Relaxed structures from a DFT study of a vacancy of Ga in free-standing monolayer GaS

They can include metastable forms and reference structures, such as a clean host or a free molecule. Learned potentials proposed many of the starting structures, and made any amorphous part.

A slab (Ga71S72, charge +2, net moment 1 μB), relaxed in r2SCAN+rVV10:
143
Lattice="21.4627 0 0 -10.7314 18.5873 0 0 0 21" pbc="T T F"
S 10.7 14.289 7.787
S 7.017 14.33 7.862
S 5.191 17.518 7.899
S 8.775 17.484 7.857
S -7.084 14.407 8.035
S 14.257 2.075 8.124
S 17.874 2.14 8.142
S 5.302 11.262 8.119
S 8.902 11.267 8.075
S 12.532 11.304 8.104
S 3.484 14.402 8.075
S 1.687 17.548 8.147
S 10.668 2.06 8.226
S 12.491 5.154 8.187
S 16.081 5.185 8.166
S -3.568 8.243 8.197
S 7.109 8.179 8.209
S 10.711 8.218 8.163
S 14.308 8.242 8.165
S -5.346 11.326 8.161
S -1.797 11.325 8.206
S 1.745 11.297 8.187
S -0.062 14.44 8.188
S -3.597 14.455 8.226
S -9.266 17.471 8.151
S 8.897 5.125 8.258
S -0.004 8.196 8.265
S 3.537 8.161 8.27
S -1.9 17.562 8.285
S 7.079 2.041 8.366
S 1.758 5.026 8.428
S -1.772 5.129 8.383
S 5.306 5.056 8.37
S -5.505 17.559 8.446
S 3.485 1.956 8.599
S -0.041 1.901 8.666
Ga 8.858 15.317 8.798
Ga 12.435 15.275 8.919
Ga 6.969 18.535 8.909
Ga 5.315 15.456 9.02
Ga 7.104 12.343 9.099
Ga 10.696 12.338 9.084
Ga 3.519 18.568 9.149
Ga 16.029 3.116 9.201
Ga 8.916 9.245 9.226
Ga 12.507 9.26 9.219
Ga 3.547 12.354 9.197
Ga 14.308 12.356 9.175
Ga 1.751 15.471 9.209
Ga -7.478 18.376 9.24
Ga 12.489 3.094 9.254
Ga 10.713 6.182 9.279
Ga 14.282 6.193 9.253
Ga 17.83 6.213 9.299
Ga 5.338 9.244 9.277
Ga -1.795 9.27 9.304
Ga 1.775 9.264 9.32
Ga 16.089 9.272 9.253
Ga -3.581 12.362 9.268
Ga -0.015 12.371 9.269
Ga -5.4 15.406 9.307
Ga -1.81 15.473 9.313
Ga 10.308 18.31 9.329
Ga -0.047 18.584 9.292
Ga 7.113 0.006 9.447
Ga 8.928 3.09 9.362
Ga 19.579 3.073 9.402
Ga 0.016 6.195 9.428
Ga 3.554 6.15 9.431
Ga 7.129 6.159 9.352
Ga 5.364 3.054 9.53
Ga 1.759 3.06 9.669
Ga 9.036 15.483 11.203
Ga 17.927 0.014 11.309
Ga 12.601 15.343 11.327
S -8.442 17.878 11.339
Ga 7.19 12.462 11.538
Ga 10.743 12.458 11.536
Ga 5.419 15.51 11.463
S 9.479 17.813 11.496
Ga 16.077 3.107 11.639
Ga 3.606 12.413 11.633
Ga 14.308 12.388 11.626
Ga 1.828 15.491 11.645
Ga 3.658 18.578 11.593
Ga 10.804 0.003 11.728
Ga 12.54 3.098 11.694
Ga 10.746 6.215 11.719
Ga 14.298 6.201 11.694
Ga 17.838 6.237 11.733
Ga -1.792 9.305 11.744
Ga 5.394 9.339 11.714
Ga 8.96 9.329 11.662
Ga 12.512 9.302 11.656
Ga 16.081 9.302 11.694
Ga -3.569 12.378 11.707
Ga 0.019 12.398 11.708
Ga -5.351 15.428 11.747
Ga -1.753 15.48 11.749
Ga 8.999 3.123 11.803
Ga 7.188 6.241 11.79
Ga 1.805 9.324 11.76
Ga 7.288 0.044 11.878
Ga -1.716 3.089 11.937
Ga 3.597 6.243 11.865
Ga 0.028 6.254 11.867
Ga 5.467 3.169 11.96
Ga 1.715 3.143 12.093
S 7.296 14.607 12.488
S 10.755 14.629 12.512
Ga 3.851 0.131 12.626
S 17.872 1.949 12.607
S 8.971 11.455 12.642
S 3.679 14.503 12.645
S 5.539 17.548 12.564
S 14.342 2.03 12.718
S 12.489 11.413 12.668
S 5.435 11.453 12.698
S -7.233 14.498 12.714
S 1.898 17.55 12.724
S 10.792 2.059 12.822
S 16.082 5.138 12.771
S -1.834 5.218 12.814
S 8.981 5.196 12.847
S 12.532 5.16 12.779
S -3.605 8.292 12.809
S 7.191 8.334 12.8
S 10.737 8.3 12.761
S 14.291 8.277 12.759
S -5.397 11.384 12.753
S -1.782 11.378 12.796
S 1.833 11.411 12.775
S -3.56 14.435 12.818
S 0.058 14.464 12.778
S -0.024 2.039 12.928
S 0 8.331 12.872
S 3.615 8.344 12.852
S -1.679 17.535 12.864
S 7.245 2.084 12.978
S 5.417 5.246 12.952
S 1.811 5.271 13.007
S -5.151 17.446 13.057
S 3.653 2.237 13.213

A slab (Ga71S72, net moment 1 μB), relaxed in r2SCAN+rVV10:
143
Lattice="21.4627 0 0 -10.7314 18.5873 0 0 0 21" pbc="T T F"
S 7.088 14.38 8.019
S 5.266 17.539 8.021
S 17.887 2.154 8.135
S 10.799 14.411 8.135
S 8.871 17.518 8.123
S 10.695 2.067 8.242
S 14.285 2.082 8.195
S 12.506 5.167 8.23
S 16.093 5.188 8.233
S 7.134 8.229 8.241
S 10.726 8.247 8.231
S 14.307 8.259 8.236
S 1.764 11.331 8.228
S 5.338 11.311 8.195
S 8.941 11.33 8.194
S 12.536 11.34 8.229
S 3.531 14.431 8.156
S -0.037 14.451 8.23
S 1.734 17.557 8.195
S 7.104 2.058 8.311
S -1.776 5.149 8.297
S 5.326 5.127 8.315
S 8.916 5.15 8.265
S -0.007 8.226 8.295
S 3.549 8.21 8.277
S -3.574 8.26 8.253
S -5.362 11.359 8.251
S -1.8 11.351 8.258
S -7.159 14.466 8.301
S -3.604 14.466 8.284
S -1.843 17.556 8.268
S 1.743 5.08 8.367
S -5.461 17.562 8.432
S 3.505 2.036 8.464
S -0.075 1.903 8.701
S -9.128 17.566 8.718
Ga 17.751 0.031 9.06
Ga 8.891 15.371 9.058
Ga 5.354 15.486 9.141
Ga 7.132 12.379 9.22
Ga 3.556 18.579 9.222
Ga 10.704 0.001 9.311
Ga 8.922 3.093 9.347
Ga 12.504 3.099 9.294
Ga 16.091 3.105 9.268
Ga -3.578 6.198 9.336
Ga 7.132 6.181 9.348
Ga 10.72 6.188 9.315
Ga 14.3 6.196 9.31
Ga -1.794 9.286 9.342
Ga 1.777 9.282 9.342
Ga 5.348 9.268 9.312
Ga 8.931 9.275 9.293
Ga 12.516 9.28 9.309
Ga 16.095 9.287 9.319
Ga -3.581 12.385 9.339
Ga -0.006 12.386 9.313
Ga 3.562 12.378 9.263
Ga 10.729 12.373 9.265
Ga 14.309 12.37 9.332
Ga -1.802 15.489 9.34
Ga 1.771 15.487 9.263
Ga 7.14 0.007 9.396
Ga 5.349 3.093 9.437
Ga -0.019 6.179 9.419
Ga 3.54 6.163 9.396
Ga 12.489 15.365 9.44
Ga -5.378 15.454 9.415
Ga 19.563 3.137 9.468
Ga 3.518 0.011 9.56
Ga 1.758 3.092 9.598
Ga 10.358 18.399 9.654
Ga 17.917 0.086 11.465
Ga 9.021 15.496 11.461
Ga 5.417 15.522 11.584
Ga 10.772 0.002 11.748
Ga 14.381 -0.001 11.665
Ga 12.53 3.095 11.729
Ga 16.128 3.088 11.711
Ga 14.31 6.189 11.746
Ga 5.382 9.325 11.748
Ga 8.941 9.302 11.729
Ga 12.515 9.292 11.745
Ga 3.599 12.415 11.698
Ga 10.733 12.415 11.707
Ga 7.185 12.457 11.663
Ga 1.822 15.5 11.697
Ga 7.208 0.007 11.827
Ga 8.951 3.099 11.785
Ga -3.571 6.209 11.775
Ga 3.569 6.218 11.834
Ga 7.151 6.204 11.786
Ga 10.733 6.196 11.753
Ga -5.364 9.289 11.755
Ga -1.786 9.302 11.779
Ga 1.8 9.317 11.778
Ga -7.139 12.369 11.77
Ga -3.563 12.384 11.778
Ga 0.02 12.401 11.75
Ga -1.76 15.49 11.777
S 9.396 17.829 11.767
Ga -1.748 3.126 11.903
Ga 5.368 3.106 11.873
Ga -0.006 6.208 11.862
Ga -5.343 15.449 11.851
Ga -8.896 15.475 11.888
Ga 1.712 3.116 12.024
Ga -7.161 18.562 12.046
S 3.652 14.501 12.722
S 7.236 14.577 12.666
S 5.506 17.566 12.668
S 14.33 2.047 12.763
S 17.872 1.995 12.787
S 10.758 2.062 12.827
S 16.095 5.146 12.809
S 8.952 5.171 12.845
S 12.523 5.155 12.817
S -3.586 8.278 12.844
S 7.163 8.287 12.828
S 10.724 8.269 12.816
S 14.302 8.258 12.821
S -5.354 11.342 12.843
S -1.764 11.373 12.841
S 1.826 11.4 12.817
S 5.408 11.425 12.768
S 8.935 11.388 12.761
S 12.501 11.365 12.809
S 0.053 14.471 12.814
S 10.663 14.485 12.773
S -8.96 17.522 12.794
S 1.866 17.561 12.769
S -0.042 2.088 12.91
S 7.188 2.069 12.902
S -1.827 5.23 12.923
S 5.378 5.193 12.899
S 0.008 8.309 12.87
S 3.604 8.317 12.853
S -7.115 14.386 12.909
S -3.527 14.438 12.877
S -5.277 17.525 12.906
S -1.722 17.55 12.861
S 3.602 2.088 12.981
S 1.803 5.253 12.971

A slab (Ga71S72, net moment 1 μB), relaxed in r2SCAN+rVV10:
143
Lattice="21.4627 0 0 -10.7314 18.5873 0 0 0 21" pbc="T T F"
S 7.083 14.377 7.986
S 5.261 17.536 7.988
S 17.886 2.15 8.113
S 3.528 14.43 8.128
S 10.802 14.416 8.115
S 8.868 17.513 8.095
S 10.694 2.068 8.214
S 14.285 2.081 8.167
S 8.917 5.15 8.236
S 12.506 5.168 8.203
S 16.09 5.188 8.201
S 3.55 8.211 8.246
S 7.136 8.229 8.214
S 10.726 8.248 8.204
S -3.574 8.263 8.222
S 14.308 8.262 8.21
S 1.763 11.331 8.199
S 5.337 11.31 8.167
S 8.943 11.332 8.167
S 12.536 11.341 8.199
S -5.363 11.362 8.221
S -1.801 11.353 8.23
S -0.038 14.451 8.2
S -1.846 17.559 8.245
S 1.731 17.557 8.166
S 7.103 2.059 8.292
S -1.776 5.148 8.293
S 5.331 5.125 8.293
S -0.006 8.229 8.263
S -7.163 14.476 8.302
S -3.608 14.469 8.26
S 3.514 2.032 8.374
S 1.751 5.073 8.357
S -5.464 17.571 8.369
S -0.062 1.895 8.682
S -9.123 17.589 8.686
Ga 17.747 0.02 9.031
Ga 8.884 15.364 9.031
Ga 5.352 15.484 9.111
Ga 16.085 3.107 9.239
Ga 3.562 12.377 9.234
Ga 7.131 12.379 9.192
Ga 10.732 12.375 9.238
Ga 1.768 15.487 9.234
Ga 3.553 18.577 9.193
Ga 10.7 0.002 9.284
Ga 8.92 3.093 9.322
Ga 12.5 3.099 9.266
Ga 7.135 6.18 9.322
Ga 10.718 6.189 9.289
Ga 14.298 6.198 9.282
Ga 17.871 6.206 9.307
Ga -1.794 9.289 9.313
Ga 1.781 9.283 9.312
Ga 5.35 9.267 9.284
Ga 8.931 9.277 9.266
Ga 12.515 9.284 9.281
Ga 16.095 9.292 9.291
Ga -3.584 12.39 9.312
Ga -0.007 12.388 9.285
Ga 14.308 12.369 9.306
Ga -1.802 15.491 9.312
Ga 7.122 0.001 9.368
Ga 5.329 3.079 9.407
Ga 19.574 3.119 9.422
Ga -0.007 6.186 9.387
Ga 3.553 6.167 9.368
Ga 12.482 15.397 9.416
Ga -5.373 15.487 9.386
Ga 3.544 0.035 9.555
Ga 1.798 3.063 9.56
Ga 10.361 18.382 9.625
Ga 17.915 0.068 11.433
Ga 9.01 15.488 11.432
Ga 7.184 12.457 11.635
Ga 5.414 15.519 11.555
Ga 3.647 18.584 11.636
Ga 10.768 0.003 11.72
Ga 12.528 3.095 11.702
Ga 16.124 3.09 11.681
Ga -3.582 6.215 11.743
Ga 10.731 6.197 11.727
Ga 14.308 6.191 11.719
Ga -5.365 9.294 11.729
Ga 1.803 9.318 11.749
Ga 5.384 9.325 11.72
Ga 8.941 9.303 11.702
Ga 12.515 9.296 11.718
Ga -7.141 12.372 11.741
Ga -3.566 12.39 11.75
Ga 0.019 12.404 11.722
Ga 3.599 12.415 11.669
Ga 10.737 12.417 11.679
Ga -1.76 15.493 11.749
Ga 1.818 15.5 11.669
S 9.391 17.816 11.742
Ga 7.188 0 11.803
Ga 5.348 3.09 11.849
Ga 8.949 3.099 11.759
Ga 0.008 6.217 11.829
Ga 3.584 6.223 11.804
Ga 7.155 6.203 11.759
Ga -1.786 9.305 11.75
Ga -5.338 15.484 11.826
Ga -1.737 3.111 11.875
Ga -8.908 15.526 11.876
Ga 1.767 3.104 11.993
Ga -7.158 18.577 11.997
S 7.229 14.575 12.642
S 5.503 17.563 12.641
S 14.332 2.046 12.734
S 17.878 1.991 12.744
S 5.408 11.425 12.74
S 8.936 11.392 12.733
S 3.649 14.5 12.692
S 10.661 14.49 12.739
S 1.865 17.561 12.741
S -0.014 2.064 12.842
S 10.758 2.063 12.801
S 16.095 5.145 12.783
S 8.954 5.172 12.821
S 12.524 5.155 12.79
S -3.584 8.278 12.818
S 0.009 8.31 12.843
S 3.605 8.319 12.828
S 7.164 8.288 12.802
S 10.725 8.271 12.789
S 14.304 8.26 12.793
S -5.355 11.346 12.819
S -1.766 11.374 12.812
S 1.825 11.4 12.788
S 12.502 11.368 12.784
S -3.53 14.441 12.845
S 0.052 14.47 12.787
S -8.95 17.545 12.831
S -1.725 17.552 12.83
S 7.185 2.07 12.869
S -1.82 5.221 12.864
S 1.81 5.247 12.926
S 5.382 5.191 12.867
S -7.12 14.401 12.854
S -5.282 17.534 12.915
S 3.611 2.088 13.014

A slab (Ga71S72, net moment 1 μB), relaxed in r2SCAN+rVV10:
143
Lattice="21.4627 0 0 -10.7314 18.5873 0 0 0 21" pbc="T T F"
S -5.265 17.549 8.046
S 3.561 2.125 8.091
S -7.09 14.385 8.132
S -3.52 14.427 8.13
S -8.919 17.579 8.146
S 7.164 2.08 8.17
S 10.748 2.07 8.203
S 17.907 2.055 8.25
S -1.765 5.117 8.247
S 1.755 5.133 8.217
S 5.354 5.178 8.211
S 8.941 5.171 8.2
S 12.528 5.159 8.218
S -3.559 8.224 8.23
S 0.006 8.232 8.25
S 14.315 8.245 8.208
S 3.571 8.253 8.228
S 7.148 8.266 8.207
S 10.723 8.259 8.205
S -5.336 11.314 8.164
S -1.764 11.335 8.201
S 12.514 11.338 8.163
S 1.803 11.352 8.218
S 5.373 11.371 8.234
S 8.924 11.364 8.209
S 0.037 14.448 8.199
S 10.678 14.449 8.197
S 7.158 14.5 8.211
S -1.734 17.554 8.171
S 1.831 17.558 8.229
S 5.419 17.558 8.246
S 14.332 2.06 8.261
S 16.114 5.147 8.26
S 3.606 14.468 8.252
S 0.001 1.777 8.864
S 9.192 17.701 8.87
Ga -8.904 15.534 8.962
Ga -7.113 18.583 9.024
Ga -5.305 15.506 9.141
Ga 7.185 -0.001 9.208
Ga 5.341 3.084 9.233
Ga 14.329 12.334 9.219
Ga -3.561 12.378 9.24
Ga -1.761 15.487 9.239
Ga 10.759 0.005 9.276
Ga 1.834 3.092 9.343
Ga 8.946 3.101 9.262
Ga 12.526 3.096 9.299
Ga 16.129 3.08 9.339
Ga -3.548 6.165 9.325
Ga 0 6.164 9.334
Ga 3.546 6.174 9.291
Ga 7.148 6.198 9.278
Ga 10.73 6.192 9.281
Ga 14.313 6.186 9.3
Ga -5.352 9.268 9.277
Ga -1.781 9.279 9.299
Ga 1.791 9.289 9.303
Ga 5.364 9.292 9.292
Ga 8.933 9.295 9.281
Ga 12.52 9.282 9.266
Ga 0.014 12.386 9.281
Ga 3.58 12.393 9.305
Ga 7.157 12.432 9.296
Ga 10.735 12.374 9.251
Ga 1.804 15.494 9.299
Ga 5.389 15.508 9.337
Ga 3.617 18.578 9.325
Ga 17.858 0.042 9.411
Ga 19.637 3.1 9.407
Ga 8.921 15.476 9.366
Ga 21.187 0.163 10.853
Ga 3.61 0.082 11.457
Ga 12.464 15.501 11.502
Ga 7.133 0.005 11.647
Ga 14.297 12.374 11.649
Ga -5.345 15.525 11.575
Ga 10.714 0.006 11.713
Ga 5.336 3.082 11.679
Ga 8.931 3.098 11.699
Ga 12.504 3.101 11.734
Ga 3.545 6.183 11.736
Ga 7.144 6.194 11.714
Ga 10.722 6.196 11.719
Ga 14.298 6.203 11.735
Ga -1.796 9.301 11.734
Ga 1.784 9.298 11.739
Ga 5.361 9.292 11.728
Ga 8.933 9.299 11.718
Ga 12.514 9.296 11.704
Ga 16.088 9.305 11.716
Ga -3.586 12.402 11.678
Ga -0.005 12.396 11.719
Ga 3.568 12.393 11.74
Ga 7.146 12.427 11.743
Ga 10.728 12.384 11.686
Ga -1.797 15.495 11.678
Ga 1.775 15.495 11.734
Ga 17.772 0.059 11.826
Ga 1.81 3.124 11.75
Ga 16.095 3.099 11.785
Ga 19.574 3.163 11.825
Ga -3.573 6.204 11.77
Ga -0.01 6.182 11.781
Ga 5.364 15.506 11.786
Ga 8.88 15.484 11.767
Ga 3.569 18.58 11.77
S -9.175 17.714 12.057
S -0.046 1.947 12.522
S 9.011 17.664 12.537
S -7.196 14.527 12.574
S 7.135 2.054 12.744
S -3.616 14.48 12.725
S 10.775 14.488 12.698
S -5.444 17.566 12.658
S 3.58 2.005 12.769
S 10.706 2.067 12.793
S 14.278 2.07 12.824
S 5.354 5.143 12.77
S 8.931 5.159 12.786
S 12.505 5.171 12.805
S 16.078 5.187 12.825
S -3.594 8.29 12.811
S -0.007 8.274 12.815
S 3.575 8.258 12.803
S 7.152 8.26 12.797
S 10.727 8.271 12.785
S 14.297 8.28 12.793
S -5.383 11.393 12.763
S -1.809 11.381 12.783
S 1.776 11.365 12.811
S 5.366 11.36 12.802
S 8.948 11.376 12.785
S 12.523 11.375 12.764
S -0.028 14.464 12.786
S 3.557 14.456 12.816
S -1.829 17.556 12.752
S 1.753 17.557 12.811
S -1.801 5.21 12.91
S 1.78 5.163 12.872
S 7.134 14.459 12.894
S 5.315 17.543 12.914
S 17.833 2.098 12.954

A slab (Ga71S72, net moment 1 μB), relaxed in r2SCAN+rVV10:
143
Lattice="21.4627 0 0 -10.7314 18.5873 0 0 0 21" pbc="T T F"
S 10.728 14.447 8.149
S 3.572 2.07 8.216
S 7.154 2.066 8.21
S 10.731 2.067 8.208
S 14.308 2.065 8.214
S 17.885 2.068 8.193
S -1.776 5.162 8.17
S 1.771 5.164 8.167
S 5.356 5.166 8.214
S 8.939 5.165 8.211
S 12.521 5.164 8.211
S 16.103 5.165 8.218
S -3.578 8.258 8.215
S -0.002 8.258 8.22
S 3.574 8.258 8.215
S 7.152 8.262 8.207
S 10.73 8.263 8.209
S 14.307 8.261 8.207
S -5.369 11.36 8.213
S -1.789 11.36 8.207
S 1.787 11.36 8.207
S 5.366 11.362 8.212
S 8.939 11.361 8.219
S 12.519 11.361 8.219
S -7.158 14.464 8.177
S -3.579 14.457 8.211
S -0.001 14.458 8.21
S 3.579 14.459 8.214
S 7.156 14.47 8.181
S -5.376 17.546 8.224
S 5.377 17.548 8.209
S -1.79 17.555 8.208
S 1.79 17.556 8.21
S -0.006 1.86 8.673
S -9.139 17.643 8.672
S 9.135 17.652 8.68
Ga 3.573 0.007 9.257
Ga 7.157 0.004 9.281
Ga 10.732 0.003 9.283
Ga 14.314 0 9.283
Ga 17.874 0.019 9.275
Ga 1.8 3.137 9.302
Ga 5.365 3.102 9.283
Ga 8.944 3.101 9.283
Ga 12.519 3.1 9.284
Ga 16.105 3.095 9.283
Ga 19.641 3.132 9.304
Ga -3.554 6.184 9.281
Ga -0.004 6.181 9.28
Ga 3.549 6.184 9.279
Ga 7.149 6.2 9.283
Ga 10.731 6.199 9.283
Ga 14.311 6.198 9.284
Ga -1.791 9.295 9.285
Ga 1.787 9.296 9.285
Ga 5.365 9.294 9.283
Ga 8.94 9.294 9.284
Ga 12.52 9.293 9.284
Ga 16.094 9.291 9.284
Ga -7.157 12.407 9.279
Ga -3.577 12.388 9.283
Ga -0.001 12.391 9.283
Ga 3.575 12.39 9.283
Ga 7.153 12.411 9.28
Ga 10.729 12.415 9.279
Ga 8.958 15.439 9.291
Ga 12.501 15.432 9.286
Ga -5.381 15.469 9.279
Ga -1.79 15.49 9.283
Ga 1.788 15.491 9.284
Ga 5.379 15.483 9.281
Ga -0.021 0.045 10.509
Ga 3.575 0.011 11.733
Ga 7.156 0.004 11.72
Ga 10.731 0.003 11.721
Ga 14.314 0 11.723
Ga 17.872 0.021 11.728
Ga 1.798 3.138 11.711
Ga 5.364 3.102 11.721
Ga 8.944 3.101 11.72
Ga 12.519 3.1 11.721
Ga 16.105 3.095 11.723
Ga 19.642 3.133 11.713
Ga -3.555 6.186 11.726
Ga -0.004 6.182 11.728
Ga 3.549 6.185 11.724
Ga 7.149 6.2 11.72
Ga 10.731 6.199 11.721
Ga 14.311 6.199 11.721
Ga -1.792 9.296 11.72
Ga 1.787 9.297 11.72
Ga 5.365 9.294 11.72
Ga 8.94 9.295 11.72
Ga 12.519 9.294 11.72
Ga 16.094 9.293 11.721
Ga -7.158 12.408 11.723
Ga -3.578 12.389 11.72
Ga -0.002 12.392 11.721
Ga 3.575 12.391 11.72
Ga 7.154 12.411 11.723
Ga 10.729 12.415 11.724
Ga 8.958 15.44 11.71
Ga 12.499 15.43 11.704
Ga -5.381 15.47 11.72
Ga -1.791 15.49 11.72
Ga 1.788 15.491 11.72
Ga 5.379 15.483 11.724
S -9.143 17.648 12.315
S 9.134 17.654 12.325
S -0.007 1.868 12.35
S 3.573 2.067 12.787
S 7.154 2.066 12.792
S 10.73 2.067 12.796
S 14.307 2.065 12.791
S 17.882 2.068 12.815
S -1.778 5.167 12.839
S 1.772 5.167 12.84
S 5.356 5.166 12.789
S 8.939 5.165 12.793
S 12.52 5.164 12.794
S 16.102 5.165 12.788
S -3.579 8.26 12.791
S -0.002 8.26 12.786
S 3.574 8.259 12.789
S 7.152 8.262 12.797
S 10.729 8.264 12.796
S 14.307 8.262 12.798
S -5.37 11.363 12.791
S -1.79 11.361 12.797
S 1.786 11.361 12.797
S 5.366 11.363 12.791
S 8.94 11.362 12.784
S 12.519 11.362 12.785
S -7.161 14.469 12.822
S -3.582 14.458 12.791
S -0.002 14.459 12.794
S 3.579 14.46 12.79
S 7.157 14.471 12.822
S -5.38 17.547 12.774
S 5.376 17.549 12.796
S -1.792 17.556 12.795
S 1.789 17.556 12.794
S 10.73 14.449 12.851

A slab (Ga71S72, net moment 1 μB), relaxed in r2SCAN+rVV10:
143
Lattice="21.4627 0 0 -10.7314 18.5873 0 0 0 21" pbc="T T F"
S 3.592 2.077 8.195
S 7.16 2.067 8.199
S 10.732 2.066 8.195
S 14.304 2.066 8.2
S 17.873 2.074 8.203
S -1.791 5.169 8.214
S 1.792 5.169 8.213
S 5.369 5.168 8.199
S 8.944 5.164 8.195
S 12.519 5.163 8.196
S 16.095 5.167 8.201
S -3.577 8.264 8.194
S 0 8.258 8.204
S 3.578 8.265 8.194
S 7.155 8.26 8.195
S 10.732 8.259 8.195
S 14.309 8.26 8.195
S -5.362 11.355 8.192
S -1.787 11.359 8.196
S 1.788 11.359 8.196
S 5.363 11.356 8.193
S 8.941 11.353 8.199
S 12.522 11.352 8.199
S -7.15 14.449 8.21
S 10.73 14.437 8.191
S -3.578 14.458 8.201
S 0.001 14.456 8.196
S 3.58 14.458 8.203
S 7.151 14.45 8.211
S -5.358 17.555 8.212
S -1.784 17.554 8.192
S 1.786 17.554 8.194
S 5.36 17.555 8.215
S 0.002 2.162 8.266
S -8.857 17.504 8.256
S 8.861 17.504 8.263
Ga 0.002 -0.001 8.655
Ga 7.173 0.003 9.278
Ga 10.732 0.001 9.272
Ga 14.291 0.002 9.281
Ga 3.663 0.061 9.345
Ga 5.387 3.111 9.285
Ga 8.949 3.101 9.273
Ga 12.516 3.101 9.274
Ga 16.076 3.11 9.287
Ga -3.586 6.209 9.282
Ga 0.001 6.201 9.296
Ga 3.587 6.21 9.28
Ga 7.16 6.199 9.274
Ga 10.732 6.195 9.272
Ga 14.304 6.198 9.274
Ga -5.366 9.293 9.272
Ga -1.79 9.295 9.274
Ga 1.79 9.295 9.274
Ga 5.366 9.293 9.272
Ga 8.943 9.287 9.273
Ga 12.52 9.286 9.273
Ga -3.576 12.389 9.272
Ga 0 12.391 9.272
Ga 3.577 12.389 9.274
Ga 7.147 12.375 9.279
Ga 10.731 12.366 9.283
Ga 14.316 12.374 9.278
Ga 12.511 15.383 9.345
Ga -5.36 15.485 9.29
Ga -1.786 15.49 9.273
Ga 1.787 15.49 9.274
Ga 5.361 15.485 9.294
Ga 17.801 0.058 9.354
Ga 1.885 3.146 9.357
Ga 19.581 3.146 9.358
Ga 8.951 15.382 9.352
Ga 7.158 -0.001 11.715
Ga 10.731 0 11.71
Ga 14.305 -0.002 11.718
Ga 5.353 3.092 11.724
Ga 8.943 3.099 11.711
Ga 12.521 3.098 11.712
Ga 16.11 3.091 11.727
Ga -3.576 6.201 11.719
Ga 0 6.198 11.736
Ga 3.577 6.201 11.717
Ga 7.155 6.195 11.711
Ga 10.732 6.196 11.71
Ga 14.309 6.195 11.712
Ga -5.366 9.294 11.71
Ga -1.791 9.296 11.712
Ga 1.791 9.296 11.712
Ga 5.366 9.294 11.709
Ga 8.944 9.293 11.71
Ga 12.519 9.292 11.71
Ga -7.151 12.389 11.715
Ga -3.577 12.389 11.71
Ga 0 12.392 11.709
Ga 3.577 12.389 11.711
Ga 7.15 12.389 11.716
Ga 10.731 12.405 11.723
Ga -5.363 15.487 11.73
Ga -1.786 15.491 11.71
Ga 1.786 15.49 11.711
Ga 5.364 15.487 11.734
Ga -1.742 3.08 11.793
Ga 1.744 3.08 11.791
Ga -8.942 15.532 11.781
Ga 8.938 15.533 11.786
Ga -7.193 18.565 11.781
Ga 7.196 18.561 11.79
S 0.002 1.967 12.622
S -9.046 17.612 12.583
S 9.036 17.604 12.609
S 3.584 2.068 12.808
S 7.158 2.066 12.782
S 10.731 2.065 12.783
S 14.305 2.066 12.785
S 17.879 2.069 12.809
S -1.797 5.189 12.8
S 1.798 5.189 12.799
S 5.368 5.166 12.783
S 8.944 5.164 12.784
S 12.519 5.164 12.784
S 16.095 5.166 12.785
S -3.58 8.269 12.786
S 0 8.274 12.787
S 3.58 8.269 12.786
S 7.155 8.261 12.782
S 10.732 8.26 12.783
S 14.308 8.261 12.783
S -5.362 11.355 12.785
S -1.788 11.361 12.783
S 1.787 11.361 12.783
S 5.361 11.354 12.785
S 8.942 11.355 12.782
S 12.521 11.355 12.781
S -7.14 14.441 12.791
S 7.138 14.437 12.797
S 10.732 14.448 12.807
S -3.568 14.452 12.784
S -0.001 14.456 12.783
S 3.567 14.451 12.786
S -5.346 17.55 12.79
S 5.343 17.549 12.795
S -1.783 17.554 12.785
S 1.781 17.553 12.786
